Relaxed structures from a DFT study of interstitial Mg at the threading mixed (a+c) dislocation in GaN (P63mc)

They can include metastable forms and reference structures, such as a clean host or a free molecule. Learned potentials proposed many of the starting structures, and made any amorphous part.

The defect in the dipole's cell (Ga336MgN336), relaxed in r2SCAN:
673
Lattice="19.2073 -19.3712 2.4399 18.9034 19.3712 -3.2153 0 0 10.3674" pbc="T T T"
N 21.735 9.21 -1.757
N 17.025 11.972 -1.789
N 23.373 11.988 -1.765
N 20.222 11.972 -1.708
N 15.772 14.815 -1.611
N 18.871 14.755 -1.563
N 22 14.755 -1.585
Ga 28.051 7.445 -1.511
Ga 13.727 10.121 -1.536
Ga 15.316 7.272 -1.367
Ga 26.468 10.158 -1.363
N 20.69 17.539 -1.36
N 17.53 17.576 -1.315
Ga 24.924 7.42 -1.202
Ga 16.932 10.095 -1.229
Ga 23.324 10.152 -1.161
Ga 15.433 12.929 -1.201
Ga 24.97 12.912 -1.161
Ga 26.621 4.716 -1.144
Ga 18.563 7.339 -1.127
Ga 21.769 7.383 -1.079
Ga 20.146 10.121 -1.115
Ga 18.641 12.885 -1.053
Ga 23.503 4.653 -0.956
Ga 21.822 12.9 -1.045
Ga 20.332 4.611 -0.923
Ga 20.466 15.673 -0.862
Ga 28.585 2.086 -0.828
Ga 17.35 15.694 -0.849
Ga 22.273 1.872 -0.67
Ga 25.419 1.94 -0.742
Ga 32.206 1.247 -0.566
Ga 19.122 1.826 -0.647
Ga 19.154 18.463 -0.625
Ga 30.282 -0.514 -0.521
Ga 35.384 1.006 -0.542
Ga 27.239 -0.734 -0.442
N 32.575 4.774 -0.364
N 7.092 4.639 -0.272
Ga 12.852 0.541 -0.129
Ga 34.175 3.78 -0.085
N 10.367 4.575 -0.105
N 8.862 7.381 -0.071
Ga 9.897 0.845 0.042
Ga 3.602 0.925 0.093
Ga 6.757 0.917 0.063
N 10.519 10.159 0.072
N 12.13 7.309 0.228
Ga 16.771 -3.8 0.298
Ga 5.46 3.699 0.282
Ga 8.668 3.668 0.342
N 29.557 4.798 0.259
N 13.738 4.397 0.416
N 27.987 7.469 0.429
N 13.773 10.105 0.44
Ga 7.212 6.466 0.452
Ga 11.938 3.574 0.566
Ga 10.433 6.411 0.644
N 15.351 7.256 0.607
N 26.42 10.182 0.58
N 12.206 -4.777 0.726
Ga 31.188 4.084 0.721
N 24.901 7.417 0.743
N 16.948 10.107 0.739
Ga 15.394 -6.592 0.824
N 26.596 4.689 0.798
N 18.579 7.324 0.836
N 20.141 10.129 0.842
N 23.298 10.164 0.789
N 24.92 12.947 0.787
N 15.434 12.955 0.769
N 10.653 -7.443 0.888
Ga 31.447 -6.407 0.92
N 17.127 4.497 0.922
Ga 29.611 6.603 0.881
N 21.768 7.374 0.874
Ga 12.092 9.189 0.871
N 18.622 12.912 0.908
N 21.787 12.928 0.909
N 20.356 4.581 1.036
N 23.514 4.629 0.994
Ga 13.685 6.28 1.03
N 31.958 -4.505 1.141
N 28.646 2.004 1.124
Ga 28.031 9.27 1.064
Ga 13.789 11.939 1.137
N 17.251 15.723 1.111
N 20.401 15.71 1.092
N 7.572 -7.393 1.248
Ga 13.845 -4.061 1.182
N 33.589 -1.653 1.178
N 25.459 1.896 1.215
Ga 15.313 9.133 1.222
Ga 12.284 -6.588 1.335
N 9.246 -4.671 1.278
N 15.997 1.643 1.337
N 19.147 1.782 1.311
N 22.303 1.841 1.286
Ga 26.511 6.529 1.307
Ga 24.897 9.244 1.35
N 19.098 18.498 1.327
N 30.308 -0.547 1.401
N 35.399 1.038 1.412
N 32.26 1.296 1.372
Ga 28.197 3.832 1.388
Ga 16.968 6.384 1.413
Ga 18.54 9.185 1.435
Ga 16.991 11.958 1.427
Ga 10.703 -9.245 1.502
N 6.202 -4.612 1.522
N 24.175 -0.91 1.55
N 27.284 -0.795 1.5
Ga 23.378 6.48 1.515
Ga 21.741 9.218 1.475
Ga 20.204 11.963 1.52
Ga 23.374 11.985 1.47
Ga 33.533 -3.538 1.599
N 11.21 -1.987 1.566
N 21.034 -0.959 1.614
Ga 15.584 3.516 1.57
Ga 20.2 6.445 1.552
Ga 21.97 14.741 1.648
Ga 15.604 14.777 1.616
N 8.084 -1.85 1.702
N 14.752 -1.365 1.691
N 17.874 -1.053 1.697
Ga 18.801 3.65 1.73
Ga 21.988 3.7 1.746
Ga 25.126 3.745 1.655
Ga 18.811 14.732 1.663
Ga 9.183 -6.508 1.79
N 26.084 -3.663 1.838
N 29.172 -3.468 1.753
N 4.938 -1.83 1.798
N 12.83 0.572 1.8
N 34.15 3.853 1.848
Ga 10.847 -3.824 1.856
N 22.947 -3.707 1.869
Ga 35.224 -0.827 1.886
Ga 27.116 1.063 1.929
Ga 17.498 17.541 1.902
Ga 20.661 17.517 1.867
N 19.826 -3.748 1.979
Ga 32.117 -0.627 1.955
N 3.625 0.947 2.047
N 6.78 0.943 2.017
N 9.91 0.886 1.993
Ga 20.78 0.913 2.041
Ga 23.937 0.959 1.988
Ga 30.357 1.44 2.009
N 23.085 -14.724 2.141
N 21.599 -6.494 2.145
N 24.787 -6.469 2.095
Ga 17.651 0.834 2.082
N 19.918 -14.72 2.218
N 24.831 -11.973 2.245
N 23.26 -9.234 2.231
N 28.043 -6.428 2.213
N 16.747 -3.883 2.233
Ga 7.801 -3.708 2.155
Ga 28.954 -1.654 2.186
Ga 14.651 0.579 2.239
Ga 33.86 2.002 2.177
N 5.482 3.72 2.239
N 21.634 -11.984 2.27
N 20.086 -9.255 2.343
N 26.479 -9.209 2.283
N 18.459 -6.544 2.349
Ga 4.691 -3.69 2.295
Ga 22.664 -1.837 2.315
Ga 25.813 -1.782 2.258
N 8.698 3.702 2.305
N 16.792 -14.666 2.413
N 18.477 -11.976 2.439
Ga 19.52 -1.883 2.402
Ga 12.88 -1.398 2.403
Ga 9.725 -0.999 2.396
N 7.23 6.48 2.412
Ga 16.374 -2.037 2.515
Ga 3.4 -0.917 2.54
Ga 6.556 -0.926 2.479
N 11.972 3.602 2.524
N 31.073 3.755 2.532
Ga 19.65 -18.44 2.591
N 16.934 -9.264 2.613
Ga 21.436 -4.628 2.637
Ga 24.571 -4.59 2.568
Ga 27.796 -4.491 2.552
N 10.468 6.429 2.611
Ga 11.573 1.705 2.72
Ga 8.404 1.823 2.741
Ga 5.239 1.855 2.74
Ga 21.496 -15.678 2.755
N 15.339 -11.944 2.759
Ga 23.217 -7.377 2.794
Ga 26.423 -7.326 2.823
N 15.335 -6.564 2.762
Ga 18.36 -4.69 2.83
Ga 2.08 1.854 2.78
N 29.552 6.536 2.818
N 12.122 9.192 2.848
Ga 18.357 -15.665 2.878
Ga 23.229 -12.905 2.857
Ga 21.692 -10.156 2.924
Ga 24.869 -10.126 2.887
Ga 20.074 -7.417 2.923
N 31.395 -6.533 2.856
Ga 32.678 4.678 2.884
Ga 20.07 -12.917 2.954
Ga 28.073 -10.131 3.012
N 13.79 -9.246 3.011
N 13.723 -3.776 2.999
Ga 7.11 4.613 2.952
N 13.743 6.295 3.008
N 27.981 9.239 3.003
Ga 18.55 -10.168 3.114
Ga 29.641 -7.339 3.116
Ga 10.37 4.534 3.109
N 13.784 12.022 3.09
Ga 16.943 -12.89 3.193
N 12.21 -11.901 3.202
Ga 16.961 -7.447 3.223
N 26.457 6.485 3.25
Ga 8.843 7.366 3.15
N 15.334 9.155 3.194
N 12.219 -6.529 3.274
Ga 15.308 -4.727 3.318
Ga 31.616 -4.611 3.311
N 28.103 3.737 3.328
N 24.868 9.228 3.295
Ga 10.454 10.145 3.307
Ga 15.415 -10.15 3.449
N 10.646 -9.21 3.443
N 16.991 6.374 3.378
Ga 12.085 7.294 3.437
N 18.549 9.19 3.396
N 21.732 9.211 3.427
N 16.997 11.991 3.396
N 23.368 11.989 3.419
N 33.316 -3.543 3.516
N 15.537 3.522 3.514
Ga 29.7 4.74 3.503
N 20.19 6.426 3.508
N 23.346 6.45 3.464
N 20.21 11.977 3.478
Ga 13.836 -12.808 3.603
N 25.065 3.691 3.6
Ga 13.764 4.417 3.649
N 15.622 14.837 3.6
N 18.832 14.755 3.621
N 21.986 14.756 3.6
Ga 13.842 -7.451 3.668
N 9.119 -6.464 3.733
N 18.764 3.622 3.688
N 21.941 3.66 3.699
Ga 28.05 7.444 3.673
Ga 13.698 10.131 3.674
N 10.745 -3.737 3.79
N 35.158 -0.822 3.835
Ga 15.31 7.277 3.821
Ga 26.466 10.158 3.82
N 20.683 17.538 3.823
Ga 12.272 -10.113 3.872
N 32.117 -0.632 3.894
N 23.88 0.908 3.943
N 27.066 0.999 3.886
N 30.3 1.316 3.949
N 17.518 17.578 3.863
Ga 12.357 -4.73 3.973
N 17.604 0.791 4.031
N 20.728 0.865 3.994
Ga 26.623 4.711 4.039
Ga 24.924 7.419 3.981
Ga 16.92 10.104 3.953
Ga 23.322 10.152 4.023
Ga 15.386 12.92 3.993
Ga 24.967 12.912 4.023
Ga 10.721 -7.422 4.133
N 7.728 -3.656 4.099
N 33.853 2.069 4.126
Ga 17.084 4.551 4.136
Ga 18.56 7.343 4.057
Ga 21.768 7.383 4.104
Ga 20.142 10.123 4.07
Ga 18.626 12.884 4.137
Ga 21.816 12.9 4.14
N 4.627 -3.647 4.244
N 25.765 -1.836 4.213
N 28.921 -1.731 4.15
N 14.612 0.551 4.172
Ga 23.506 4.649 4.227
N 22.611 -1.888 4.268
N 12.823 -1.322 4.337
Ga 20.332 4.611 4.26
Ga 17.323 15.704 4.331
Ga 20.45 15.674 4.322
N 19.466 -1.939 4.355
Ga 33.515 -1.769 4.386
N 6.493 -0.877 4.433
N 9.663 -0.945 4.355
Ga 25.433 1.923 4.44
Ga 28.596 2.071 4.359
N 19.668 -18.415 4.545
Ga 7.598 -7.392 4.49
Ga 9.276 -4.695 4.524
N 24.528 -4.636 4.522
N 27.723 -4.587 4.519
N 16.37 -2.118 4.464
N 3.341 -0.876 4.493
Ga 19.124 1.826 4.536
Ga 22.278 1.87 4.513
N 21.377 -4.675 4.586
Ga 35.367 0.979 4.626
Ga 32.211 1.219 4.607
Ga 15.977 1.72 4.56
Ga 19.152 18.463 4.559
N 21.51 -15.659 4.708
N 23.182 -7.401 4.749
Ga 27.29 -0.791 4.723
Ga 30.305 -0.561 4.656
N 11.508 1.793 4.677
N 2.027 1.891 4.732
N 5.193 1.895 4.694
N 8.363 1.873 4.696
N 18.359 -15.639 4.825
N 23.233 -12.894 4.81
N 24.865 -10.132 4.844
N 26.4 -7.363 4.788
N 18.276 -4.751 4.773
Ga 6.193 -4.626 4.76
Ga 11.158 -2.073 4.801
Ga 21.017 -0.922 4.842
Ga 24.164 -0.881 4.78
N 32.58 4.777 4.819
N 20.058 -12.905 4.902
N 21.671 -10.159 4.874
N 20.02 -7.442 4.87
Ga 8.053 -1.881 4.93
Ga 14.726 -1.283 4.93
Ga 17.857 -0.992 4.92
N 7.093 4.643 4.914
N 28.086 -10.144 4.979
Ga 4.91 -1.851 5.028
N 16.912 -12.872 5.134
N 18.51 -10.172 5.058
N 29.629 -7.387 5.069
Ga 22.934 -3.676 5.098
Ga 26.089 -3.633 5.052
Ga 29.224 -3.513 5.072
Ga 12.852 0.542 5.055
Ga 34.174 3.772 5.096
N 10.368 4.58 5.08
N 8.865 7.394 5.118
N 16.887 -7.481 5.165
N 30.99 -4.542 5.166
Ga 19.817 -3.71 5.213
Ga 9.897 0.846 5.226
Ga 6.757 0.917 5.247
Ga 18.132 -17.494 5.307
Ga 24.762 -6.436 5.322
N 15.185 -4.821 5.254
Ga 3.601 0.925 5.277
N 10.517 10.195 5.281
Ga 23.12 -14.749 5.371
N 15.357 -10.17 5.389
Ga 21.596 -6.466 5.377
Ga 27.972 -6.384 5.426
N 29.555 4.804 5.44
N 12.13 7.324 5.411
Ga 19.969 -14.752 5.454
N 13.769 -12.852 5.542
Ga 21.663 -11.992 5.504
Ga 24.838 -11.979 5.472
Ga 23.263 -9.22 5.461
Ga 26.458 -9.198 5.502
Ga 16.771 -3.8 5.481
Ga 5.461 3.701 5.466
Ga 8.669 3.67 5.526
Ga 20.111 -9.244 5.581
N 13.764 -7.489 5.607
Ga 18.48 -6.515 5.59
N 13.738 4.405 5.601
Ga 7.215 6.473 5.638
N 27.987 7.471 5.613
N 13.742 10.181 5.638
Ga 16.865 -14.713 5.654
Ga 18.528 -11.992 5.679
N 12.208 -10.144 5.81
Ga 31.242 -6.473 5.77
Ga 11.939 3.579 5.75
Ga 10.435 6.419 5.828
N 15.341 7.281 5.791
N 26.419 10.182 5.764
Ga 16.982 -9.273 5.855
N 12.205 -4.777 5.91
Ga 31.19 4.096 5.897
N 24.899 7.419 5.926
N 16.941 10.12 5.917
Ga 15.404 -11.979 6.001
Ga 15.393 -6.592 6.008
N 26.594 4.694 5.98
N 18.575 7.33 6.019
N 20.136 10.133 6.025
N 23.296 10.165 5.973
N 24.918 12.947 5.971
N 15.412 12.982 5.956
N 10.652 -7.444 6.071
N 17.123 4.505 6.105
Ga 29.611 6.607 6.065
N 21.766 7.377 6.057
Ga 12.09 9.209 6.058
N 18.609 12.917 6.095
N 21.782 12.928 6.093
N 20.353 4.584 6.219
N 23.51 4.632 6.176
Ga 13.683 6.291 6.214
Ga 28.03 9.271 6.247
Ga 13.847 -9.276 6.255
N 28.644 2.015 6.31
Ga 13.675 12.088 6.272
N 17.246 15.742 6.275
N 20.398 15.712 6.273
Ga 12.278 -11.939 6.445
N 7.57 -7.393 6.432
Ga 13.844 -4.061 6.365
N 33.557 -1.642 6.363
N 25.451 1.904 6.394
Ga 15.294 9.171 6.4
Ga 12.283 -6.588 6.519
N 9.244 -4.671 6.462
N 15.996 1.646 6.521
N 19.145 1.785 6.494
N 22.3 1.844 6.468
Ga 26.509 6.533 6.49
Ga 24.896 9.246 6.533
N 19.105 18.502 6.511
N 30.299 -0.536 6.585
N 35.395 1.05 6.585
N 32.26 1.305 6.551
Ga 28.196 3.842 6.569
Ga 16.962 6.396 6.595
Ga 18.533 9.191 6.619
Ga 16.97 11.963 6.613
Ga 10.702 -9.246 6.686
N 6.197 -4.612 6.706
N 11.209 -1.987 6.75
N 24.167 -0.904 6.731
N 27.258 -0.774 6.662
Ga 20.197 6.448 6.735
Ga 23.376 6.483 6.698
Ga 21.737 9.22 6.658
Ga 20.197 11.967 6.704
Ga 23.371 11.986 6.653
N 21.031 -0.956 6.796
Ga 15.584 3.52 6.753
Ga 25.122 3.752 6.835
Ga 18.808 14.738 6.849
Ga 21.968 14.742 6.832
Ga 15.631 14.77 6.826
Ga 33.565 -3.426 6.917
N 8.082 -1.849 6.885
N 14.752 -1.364 6.875
N 17.872 -1.051 6.88
Ga 18.799 3.654 6.913
Ga 21.986 3.703 6.929
Ga 9.181 -6.508 6.974
Ga 10.845 -3.824 7.039
N 26.052 -3.649 7.007
N 29.05 -3.398 6.974
N 4.935 -1.831 6.982
N 12.829 0.573 6.984
N 34.15 3.856 7.031
N 22.937 -3.703 7.05
Ga 35.234 -0.803 7.054
Ga 32.101 -0.59 7.146
Ga 27.103 1.082 7.102
Ga 17.512 17.548 7.095
Ga 20.665 17.518 7.052
N 19.823 -3.747 7.162
N 3.624 0.947 7.231
N 6.779 0.944 7.201
N 9.909 0.886 7.177
Ga 20.777 0.916 7.224
Ga 23.932 0.964 7.17
Ga 30.36 1.478 7.191
N 18.077 -17.457 7.258
N 23.085 -14.724 7.325
N 21.598 -6.493 7.33
N 24.785 -6.464 7.282
Mg 30.724 -4.388 7.294
Ga 7.798 -3.708 7.338
Ga 17.65 0.835 7.266
N 19.915 -14.723 7.402
N 24.832 -11.97 7.429
N 23.26 -9.233 7.415
N 28.033 -6.384 7.395
N 16.746 -3.883 7.416
Ga 25.797 -1.768 7.438
Ga 28.898 -1.569 7.37
Ga 14.65 0.581 7.423
Ga 33.86 2.008 7.362
N 5.485 3.724 7.423
N 21.633 -11.985 7.454
N 20.086 -9.256 7.527
N 26.481 -9.2 7.465
N 18.459 -6.544 7.533
Ga 4.684 -3.69 7.479
Ga 22.657 -1.834 7.498
N 8.699 3.705 7.489
N 16.791 -14.668 7.597
N 18.477 -11.977 7.623
Ga 19.517 -1.882 7.585
Ga 12.88 -1.397 7.586
Ga 9.724 -0.999 7.58
N 7.24 6.493 7.598
Ga 16.373 -2.037 7.699
Ga 3.397 -0.917 7.723
Ga 6.554 -0.925 7.662
N 11.972 3.603 7.708
N 31.071 3.755 7.706
Ga 19.644 -18.444 7.773
N 16.935 -9.264 7.797
N 31.332 -6.336 7.773
Ga 21.43 -4.628 7.821
Ga 24.551 -4.586 7.751
Ga 27.689 -4.474 7.757
N 10.472 6.436 7.794
Ga 21.495 -15.679 7.939
N 15.341 -11.943 7.943
N 15.335 -6.564 7.946
Ga 11.572 1.706 7.903
Ga 8.403 1.825 7.924
Ga 5.24 1.858 7.923
Ga 23.23 -12.904 8.041
Ga 23.217 -7.377 7.98
Ga 26.431 -7.319 8.011
Ga 18.358 -4.69 8.014
Ga 2.08 1.855 7.963
N 29.553 6.537 8.002
N 12.138 9.197 8.031
Ga 18.353 -15.672 8.059
Ga 20.069 -12.919 8.137
Ga 21.693 -10.156 8.108
Ga 24.871 -10.121 8.071
Ga 20.073 -7.417 8.108
Ga 7.114 4.621 8.135
Ga 32.676 4.677 8.067
Ga 28.077 -10.111 8.206
N 13.79 -9.245 8.194
N 13.723 -3.776 8.182
N 13.745 6.296 8.193
N 27.982 9.239 8.187
Ga 18.55 -10.169 8.298
Ga 29.707 -7.26 8.282
Ga 10.37 4.539 8.292
Ga 8.858 7.389 8.332
N 13.824 12.009 8.268
Ga 16.943 -12.892 8.376
N 12.212 -11.9 8.386
Ga 16.961 -7.447 8.407
N 26.457 6.488 8.433
N 15.354 9.144 8.369
N 12.219 -6.529 8.458
Ga 15.308 -4.726 8.502
N 28.102 3.748 8.508
N 24.87 9.229 8.479
Ga 10.505 10.211 8.474
Ga 15.416 -10.149 8.632
N 10.646 -9.21 8.626
N 16.996 6.371 8.56
N 23.346 6.452 8.647
Ga 12.088 7.299 8.621
N 18.558 9.183 8.579
N 15.537 3.522 8.697
Ga 29.703 4.742 8.688
N 20.192 6.424 8.691
Ga 13.838 -12.805 8.787
N 33.275 -3.493 8.814
N 25.061 3.702 8.781
Ga 13.763 4.416 8.831
Ga 13.842 -7.451 8.852
N 9.119 -6.464 8.916
N 18.764 3.621 8.871
N 21.94 3.662 8.882
N 10.745 -3.738 8.973
N 35.198 -0.782 9.001
Ga 12.273 -10.112 9.055
N 32.11 -0.61 9.082
N 23.873 0.914 9.126
N 27.043 1.033 9.061
N 30.301 1.349 9.133
Ga 12.357 -4.73 9.156
N 17.602 0.791 9.215
N 20.725 0.866 9.177
Ga 10.72 -7.421 9.317
N 7.727 -3.656 9.282
N 28.845 -1.6 9.315
N 33.857 2.073 9.313
Ga 17.085 4.549 9.319
N 4.625 -3.647 9.427
N 25.75 -1.822 9.396
N 14.611 0.551 9.355
N 19.463 -1.94 9.539
N 22.603 -1.887 9.451
N 12.823 -1.322 9.52
N 9.663 -0.946 9.538
N 16.369 -2.118 9.648
Ga 33.579 -1.633 9.612
N 6.494 -0.878 9.617
N 19.665 -18.415 9.729
Ga 7.597 -7.391 9.674
Ga 9.275 -4.695 9.707
N 24.526 -4.631 9.705
N 27.705 -4.551 9.709
N 3.343 -0.875 9.676
Ga 15.976 1.72 9.744
N 21.376 -4.675 9.77
Ga 31.538 -3.875 9.802
N 21.511 -15.658 9.891
N 23.195 -7.397 9.933
Ga 6.192 -4.626 9.943
N 11.508 1.791 9.86
N 2.03 1.893 9.915
N 5.194 1.895 9.877
N 8.363 1.871 9.88
N 18.359 -15.637 10.008
N 23.238 -12.89 9.994
N 24.879 -10.121 10.028
N 26.443 -7.341 9.976
N 18.276 -4.751 9.957
Ga 11.158 -2.074 9.985
Ga 21.013 -0.921 10.026
Ga 24.15 -0.875 9.965
N 20.06 -12.904 10.086
N 21.676 -10.157 10.058
N 20.024 -7.441 10.054
Ga 8.053 -1.882 10.113
Ga 14.725 -1.283 10.114
Ga 17.856 -0.992 10.104
N 18.512 -10.172 10.242
N 28.117 -10.101 10.17
Ga 29.121 -3.355 10.216
Ga 4.911 -1.851 10.211
N 16.913 -12.871 10.317
N 16.889 -7.482 10.348
N 29.793 -7.233 10.285
Ga 22.93 -3.674 10.285
Ga 26.067 -3.616 10.259
N 15.185 -4.821 10.437
Ga 19.816 -3.71 10.398
Ga 18.133 -17.49 10.488
Ga 24.78 -6.431 10.504
Ga 19.97 -14.751 10.637
Ga 23.122 -14.746 10.554
N 15.357 -10.17 10.573
Ga 23.27 -9.217 10.645
Ga 21.602 -6.466 10.561
Ga 28.032 -6.352 10.617
N 13.768 -12.853 10.726
Ga 21.665 -11.99 10.688
Ga 24.844 -11.971 10.655
Ga 26.473 -9.181 10.69
Ga 16.865 -14.712 10.837
Ga 20.114 -9.244 10.764
N 13.765 -7.488 10.791
Ga 18.482 -6.515 10.773
Ga 18.529 -11.991 10.862
N 12.209 -10.144 10.994
Ga 16.983 -9.274 11.039
Ga 15.405 -11.979 11.185
Ga 13.848 -9.276 11.439
Ga 12.279 -11.938 11.629
N 18.087 -17.447 12.44
